Relaxed structures: Mg2PtSn

Films of Mg2PtSn were cut with (0001) or (11-20) faces. Each has the bulk's composition, and bare surfaces. Indices refer to the conventional cell of the ordered crystal (P63/mmc). The in-plane lattice was held at the bulk's, and all atoms relaxed.

Mg2PtSn (P63/mmc), relaxed in PBEsol (our DFT code):
{"group": "P6_3/mmc", "cell": {"a": 4.603, "c": 8.429}, "sites": [["Mg", "4f", "1/3", "2/3", 0.5759], ["Pt", "2c", "1/3", "2/3", 0.25], ["Sn", "2b", 0, 0, 0.25]]}

Mg2PtSn (P63/mmc), relaxed in r2SCAN+SOC (our DFT code):
{"group": "P6_3/mmc", "cell": {"a": 4.605, "c": 8.46}, "sites": [["Mg", "4f", "1/3", "2/3", 0.5764], ["Pt", "2c", "1/3", "2/3", 0.25], ["Sn", "2b", 0, 0, 0.25]]}

Mg2PtSn (P63/mmc), relaxed in AM05 (SIESTA):
{"group": "P6_3/mmc", "cell": {"a": 4.629, "c": 8.467}, "sites": [["Mg", "4f", "1/3", "2/3", 0.5753], ["Pt", "2c", "1/3", "2/3", 0.25], ["Sn", "2b", 0, 0, 0.25]]}

The (0001) surface of Mg2PtSn (P63/mmc), 12.6 Å film, relaxed in r2SCAN (our DFT code):
12
Lattice="4.6125 0 0 -2.3063 3.9946 0 0 0 24.3645" pbc="T T F"
Mg 2.306 1.332 6.585
Sn 0 0 7.776
Pt 0 2.663 8.038
Mg 2.306 1.332 9.435
Mg 0 2.663 10.719
Sn 0 0 12.182
Pt 2.306 1.332 12.182
Mg 0 2.663 13.646
Mg 2.306 1.332 14.93
Pt 0 2.663 16.327
Sn 0 0 16.589
Mg 2.306 1.332 17.78

The (0001) surface of Mg2PtSn (P63/mmc), 12.6 Å film, relaxed in PBEsol (our DFT code):
12
Lattice="4.6031 0 0 -2.3016 3.9864 0 0 0 24.3645" pbc="T T F"
Mg 2.302 1.329 6.609
Sn 0 0 7.873
Pt 0 2.658 8.018
Mg 2.302 1.329 9.465
Mg 0 2.658 10.718
Sn 0 0 12.182
Pt 2.302 1.329 12.182
Mg 0 2.658 13.647
Mg 2.302 1.329 14.9
Pt 0 2.658 16.347
Sn 0 0 16.492
Mg 2.302 1.329 17.756

The (0001) surface of Mg2PtSn (P63/mmc), 12.6 Å film, relaxed in AM05 (SIESTA):
12
Lattice="4.6293 0 0 -2.3146 4.0091 0 0 0 24.3645" pbc="T T F"
Mg 2.315 1.336 6.58
Sn 0 0 7.907
Pt 0 2.673 7.983
Mg 2.315 1.336 9.461
Mg 0 2.673 10.702
Sn 0 0 12.182
Pt 2.315 1.336 12.182
Mg 0 2.673 13.663
Mg 2.315 1.336 14.903
Pt 0 2.673 16.382
Sn 0 0 16.458
Mg 2.315 1.336 17.784

The (11-20) surface of Mg2PtSn (P63/mmc), 11.5 Å film, relaxed in r2SCAN (our DFT code):
40
Lattice="8.458 0 0 0 7.9891 0 0 0 22.2029" pbc="T T F"
Mg 0.608 1.336 6.306
Mg 3.621 1.336 6.306
Sn 6.343 3.868 6.29
Sn 2.114 4.122 6.29
Mg 4.837 6.653 6.306
Mg 7.85 6.653 6.306
Pt 6.343 1.227 6.678
Pt 2.114 6.763 6.678
Mg 4.872 2.651 8.671
Mg 7.815 2.651 8.671
Mg 0.643 5.339 8.671
Mg 3.586 5.339 8.671
Sn 2.114 0.185 8.829
Pt 2.114 2.841 8.808
Pt 6.343 5.148 8.808
Sn 6.343 7.804 8.829
Pt 6.343 1.196 11.101
Mg 0.599 1.42 11.101
Mg 3.63 1.42 11.101
Sn 6.343 3.85 11.101
Sn 2.114 4.14 11.101
Mg 4.828 6.569 11.101
Mg 7.859 6.569 11.101
Pt 2.114 6.793 11.101
Sn 2.114 0.185 13.374
Pt 2.114 2.841 13.395
Pt 6.343 5.148 13.395
Sn 6.343 7.804 13.374
Mg 4.872 2.651 13.531
Mg 7.815 2.651 13.531
Mg 0.643 5.339 13.531
Mg 3.586 5.339 13.531
Pt 6.343 1.227 15.525
Pt 2.114 6.763 15.525
Mg 0.608 1.336 15.897
Mg 3.621 1.336 15.897
Sn 6.343 3.868 15.913
Sn 2.114 4.122 15.913
Mg 4.837 6.653 15.897
Mg 7.85 6.653 15.897

The (11-20) surface of Mg2PtSn (P63/mmc), 11.5 Å film, relaxed in PBEsol (our DFT code):
40
Lattice="8.4285 0 0 0 7.9729 0 0 0 22.2029" pbc="T T F"
Mg 0.606 1.332 6.304
Mg 3.608 1.332 6.304
Sn 6.321 3.853 6.295
Sn 2.107 4.12 6.295
Mg 4.82 6.641 6.304
Mg 7.823 6.641 6.304
Pt 6.321 1.215 6.673
Pt 2.107 6.758 6.673
Mg 4.85 2.636 8.673
Mg 7.792 2.636 8.673
Mg 0.636 5.337 8.673
Mg 3.578 5.337 8.673
Sn 2.107 0.189 8.828
Pt 2.107 2.846 8.802
Pt 6.321 5.127 8.802
Sn 6.321 7.784 8.828
Pt 6.321 1.188 11.101
Mg 0.595 1.418 11.101
Mg 3.619 1.418 11.101
Sn 6.321 3.838 11.101
Sn 2.107 4.134 11.101
Mg 4.809 6.555 11.101
Mg 7.833 6.555 11.101
Pt 2.107 6.785 11.101
Sn 2.107 0.189 13.375
Pt 2.107 2.846 13.401
Pt 6.321 5.127 13.401
Sn 6.321 7.784 13.375
Mg 4.85 2.636 13.53
Mg 7.792 2.636 13.53
Mg 0.636 5.337 13.53
Mg 3.578 5.337 13.53
Pt 6.321 1.215 15.53
Pt 2.107 6.758 15.53
Mg 0.606 1.332 15.899
Mg 3.608 1.332 15.899
Sn 6.321 3.853 15.908
Sn 2.107 4.12 15.908
Mg 4.82 6.641 15.899
Mg 7.823 6.641 15.899

The (11-20) surface of Mg2PtSn (P63/mmc), 11.5 Å film, relaxed in r2SCAN+SOC (our DFT code):
40
Lattice="8.4593 0 0 0 7.9767 0 0 0 22.2029" pbc="T T F"
Mg 0.608 1.333 6.318
Mg 3.621 1.333 6.318
Sn 6.344 3.867 6.297
Sn 2.115 4.11 6.297
Mg 4.838 6.644 6.318
Mg 7.851 6.644 6.318
Pt 6.344 1.229 6.686
Pt 2.115 6.747 6.686
Mg 4.874 2.649 8.677
Mg 7.815 2.649 8.677
Mg 0.645 5.327 8.677
Mg 3.585 5.327 8.677
Sn 2.115 0.18 8.832
Pt 2.115 2.831 8.811
Pt 6.344 5.146 8.811
Sn 6.344 7.797 8.832
Pt 6.344 1.199 11.101
Mg 0.6 1.418 11.101
Mg 3.629 1.418 11.101
Sn 6.344 3.849 11.101
Sn 2.115 4.128 11.101
Mg 4.83 6.558 11.101
Mg 7.859 6.558 11.101
Pt 2.115 6.778 11.101
Sn 2.115 0.18 13.371
Pt 2.115 2.831 13.392
Pt 6.344 5.146 13.392
Sn 6.344 7.797 13.371
Mg 4.874 2.649 13.526
Mg 7.815 2.649 13.526
Mg 0.645 5.327 13.526
Mg 3.585 5.327 13.526
Pt 6.344 1.229 15.517
Pt 2.115 6.747 15.517
Mg 0.608 1.333 15.885
Mg 3.621 1.333 15.885
Sn 6.344 3.867 15.906
Sn 2.115 4.11 15.906
Mg 4.838 6.644 15.885
Mg 7.851 6.644 15.885

The (11-20) surface of Mg2PtSn (P63/mmc), 11.5 Å film, relaxed in AM05 (SIESTA):
40
Lattice="8.4663 0 0 0 8.0182 0 0 0 22.2029" pbc="T T F"
Sn 6.35 3.876 6.24
Sn 2.117 4.142 6.24
Mg 0.612 1.344 6.302
Mg 3.621 1.344 6.302
Mg 4.845 6.675 6.302
Mg 7.854 6.675 6.302
Pt 6.35 1.213 6.637
Pt 2.117 6.805 6.637
Mg 4.875 2.655 8.666
Mg 7.825 2.655 8.666
Mg 0.641 5.364 8.666
Mg 3.592 5.364 8.666
Sn 2.117 0.176 8.823
Pt 2.117 2.853 8.77
Pt 6.35 5.165 8.77
Sn 6.35 7.842 8.823
Pt 6.35 1.22 11.101
Mg 0.591 1.425 11.101
Mg 3.642 1.425 11.101
Sn 6.35 3.887 11.101
Sn 2.117 4.131 11.101
Mg 4.824 6.593 11.101
Mg 7.875 6.593 11.101
Pt 2.117 6.798 11.101
Sn 2.117 0.176 13.38
Pt 2.117 2.853 13.432
Pt 6.35 5.165 13.432
Sn 6.35 7.842 13.38
Mg 4.875 2.655 13.537
Mg 7.825 2.655 13.537
Mg 0.641 5.364 13.537
Mg 3.592 5.364 13.537
Pt 6.35 1.213 15.566
Pt 2.117 6.805 15.566
Mg 0.612 1.344 15.901
Mg 3.621 1.344 15.901
Mg 4.845 6.675 15.901
Mg 7.854 6.675 15.901
Sn 6.35 3.876 15.963
Sn 2.117 4.142 15.963
